Pb3Sb2S4Te2 (R-3m)

This crystal was modelled from Ca3Sb2S4Te2 (R-3m; itself a constructed crystal) by replacing Ca by Pb.

Our DFT code relaxed the cell in r2SCAN+rVV10, with our DFT code's soft PAW datasets, plane waves to 500 eV, Gaussian smearing of 0.02 eV. That geometry also served for the hybrid HSE06 (our DFT code). A copy was also relaxed with rVV10 (our DFT code).

Computing times, on virtual CPUs of a shared AMD EPYC server
Method | k-points | One run
r2SCAN+rVV10 (our DFT code) | 7×7×7 | 72 s on 2 CPUs
rVV10 (our DFT code) | 7×7×7 | 88 s on 1 CPU
r2SCAN (VASP) | 7×7×7 | not given
HISS+SOC (our DFT code) | 4×4×4 | 3.6 min on 12 CPUs
HSE06 (our DFT code) | 4×4×4 | 47 s on 4 CPUs
One run is the wall time to compute the 11-atom cell from scratch, at fixed geometry with those k-points, plus any analysis of its bands, orbitals and charges, which differs between methods. Semilocal runs correct the energies, forces and stresses of HSE06 (our DFT code) for a coarse k-mesh, and a single run's time leaves them out.

Spin-orbit coupling is left out of the properties listed below, though the crystal holds Pb, Sb and Te. The formation energy's elemental references include the S8 molecule. The HSE06 k-mesh is coarse, which can put its gap about 0.05 eV off.

The crystal is trigonal (R-3m). Its primitive cell in POSCAR format:
Pb3Sb2S4Te2
1.0
-2.09 3.6201 0
-2.09 -3.6201 0
2.09 -1.2067 20.2943
S Pb Sb Te
4 3 2 2
Direct
0.1694 0.0847 0.2542
0.8306 0.9153 0.7458
0.7233 0.3616 0.0849
0.2767 0.6384 0.9151
0 0 0
0.5532 0.2766 0.8298
0.4468 0.7234 0.1702
0.8912 0.4456 0.3368
0.1088 0.5544 0.6632
0.3854 0.1927 0.5782
0.6146 0.8073 0.4218

Band gap (eV): r2SCAN+rVV10 gives 0.41, HSE06 gives 0.60, rVV10 gives 0.21
Formation energy (eV/atom): r2SCAN+rVV10 gives −0.495, rVV10 gives −0.479
Volume per atom (Å³): r2SCAN+rVV10 gives 27.92, rVV10 gives 29.05
Bulk modulus (GPa): rVV10 gives 43
Harmonic-mean electron mass (m_e): r2SCAN+rVV10 gives 0.123, HSE06 gives 0.126
Harmonic-mean hole mass (m_e): r2SCAN+rVV10 gives 0.13, HSE06 gives 0.14

In r2SCAN+rVV10 the gap is direct; the valence edge is mainly S p and Te p; the conduction edge is mainly Sb p and Pb p.

At 0 K, r2SCAN+rVV10 finds no imaginary vibration at the zone centre.